Relaxed structures: bilayer CrSe2

The layers stand free in vacuum.

One layer alone (CrSe2), relaxed in r2SCAN+rVV10:
3
Lattice="3.473 0 0 -1.7365 3.0077 0 0 0 25.92" pbc="T T F"
Se 1.736 1.003 14.357
Cr 0 0 15.844
Se 0 2.005 17.331
